Relaxed structures: P4/mmm TaRu(110) on Im-3m Nb(100)

3 cells of TaRu(110) on 4 of Nb(100), with [001] along [001]; the film is strained by +2.1% and −2.5% in the plane and +0.8% along its normal. The learned potential PET-MAD placed the film on the substrate, for up to three pairs of terminations. DFT then relaxed up to 6 Å on each side of the interface, with the rest of the substrate held and the rest of the film rigid, and the same atoms of each slab alone.

The interface (28 Nb, 18 Ru and 18 Ta atoms), relaxed in r2SCAN+rVV10:
64
Lattice="3.2942 0 0 0 13.177 0 0 0 35.84" pbc="T T F"
Nb 3.291 3.288 6.501
Nb 3.291 6.582 6.501
Nb 3.291 9.877 6.501
Nb 3.291 13.171 6.501
Nb 1.646 1.645 7.966
Nb 1.646 4.939 7.966
Nb 1.646 8.233 7.966
Nb 1.646 11.527 7.966
Nb 0.001 0.001 9.627
Nb 0.001 3.295 9.627
Nb 0.001 6.589 9.627
Nb 0.001 9.883 9.627
Nb 1.647 1.647 11.29
Nb 1.647 4.941 11.29
Nb 1.647 8.236 11.29
Nb 1.647 11.53 11.29
Nb 0.002 3.3 12.904
Nb 0.001 6.628 12.913
Nb 0.001 13.15 12.915
Nb 0.002 9.889 12.986
Nb 1.652 1.652 14.518
Nb 1.652 4.962 14.521
Nb 1.65 8.255 14.6
Nb 1.651 11.534 14.6
Nb 0.012 3.317 16.112
Nb 0.007 0.117 16.198
Nb 0.007 6.505 16.201
Nb 0.006 9.897 16.216
Ta 1.658 7.839 18.024
Ta 1.658 11.948 18.019
Ta 1.663 3.301 18.301
Ru 0.017 1.165 18.592
Ru 0.017 5.441 18.59
Ru 0.016 9.894 18.779
Ta 1.663 1.057 20.515
Ta 1.663 5.549 20.512
Ru 0.016 3.303 20.687
Ru 0.017 7.68 20.674
Ta 1.663 9.893 20.659
Ru 0.017 12.104 20.674
Ru 0.016 1.124 22.793
Ta 1.663 3.304 22.762
Ru 0.016 5.484 22.792
Ta 1.663 7.68 22.795
Ru 0.015 9.892 22.83
Ta 1.663 12.104 22.796
Ta 1.664 1.106 24.944
Ta 1.664 5.499 24.944
Ta 1.664 9.891 24.944
Ru 0.016 3.305 24.967
Ru 0.016 7.697 24.967
Ru 0.016 12.089 24.967
Ru 0.011 1.107 27.111
Ru 0.011 5.5 27.111
Ru 0.011 9.892 27.111
Ta 1.663 3.303 27.194
Ta 1.663 7.695 27.194
Ta 1.663 12.088 27.194
Ru 0.025 3.303 29.177
Ru 0.025 7.696 29.177
Ru 0.025 12.088 29.177
Ta 1.671 1.109 29.368
Ta 1.671 5.501 29.368
Ta 1.671 9.894 29.368

The strained slab of P4/mmm TaRu(110) alone (18 Ru and 18 Ta atoms), relaxed in r2SCAN+rVV10:
36
Lattice="3.2942 0 0 0 13.177 0 0 0 24" pbc="T T F"
Ta 1.665 3.302 6.504
Ta 1.666 7.694 6.504
Ta 1.667 12.086 6.504
Ru 0.024 1.106 6.721
Ru 0.023 5.498 6.721
Ru 0.023 9.891 6.721
Ta 1.668 1.105 8.7
Ta 1.667 5.498 8.7
Ta 1.667 9.89 8.7
Ru 0.019 3.302 8.752
Ru 0.018 7.695 8.753
Ru 0.018 12.087 8.753
Ru 0.019 1.106 10.931
Ta 1.667 3.302 10.916
Ru 0.019 5.498 10.931
Ta 1.667 7.694 10.916
Ru 0.019 9.89 10.931
Ta 1.667 12.087 10.916
Ta 1.668 1.105 13.066
Ru 0.019 3.303 13.089
Ta 1.668 5.497 13.066
Ru 0.019 7.695 13.089
Ta 1.668 9.889 13.066
Ru 0.019 12.088 13.089
Ru 0.014 1.106 15.234
Ru 0.014 5.498 15.234
Ru 0.014 9.89 15.234
Ta 1.667 3.301 15.316
Ta 1.667 7.693 15.316
Ta 1.667 12.086 15.316
Ru 0.029 3.301 17.3
Ru 0.029 7.694 17.3
Ru 0.029 12.086 17.3
Ta 1.674 1.107 17.49
Ta 1.674 5.5 17.49
Ta 1.674 9.892 17.49
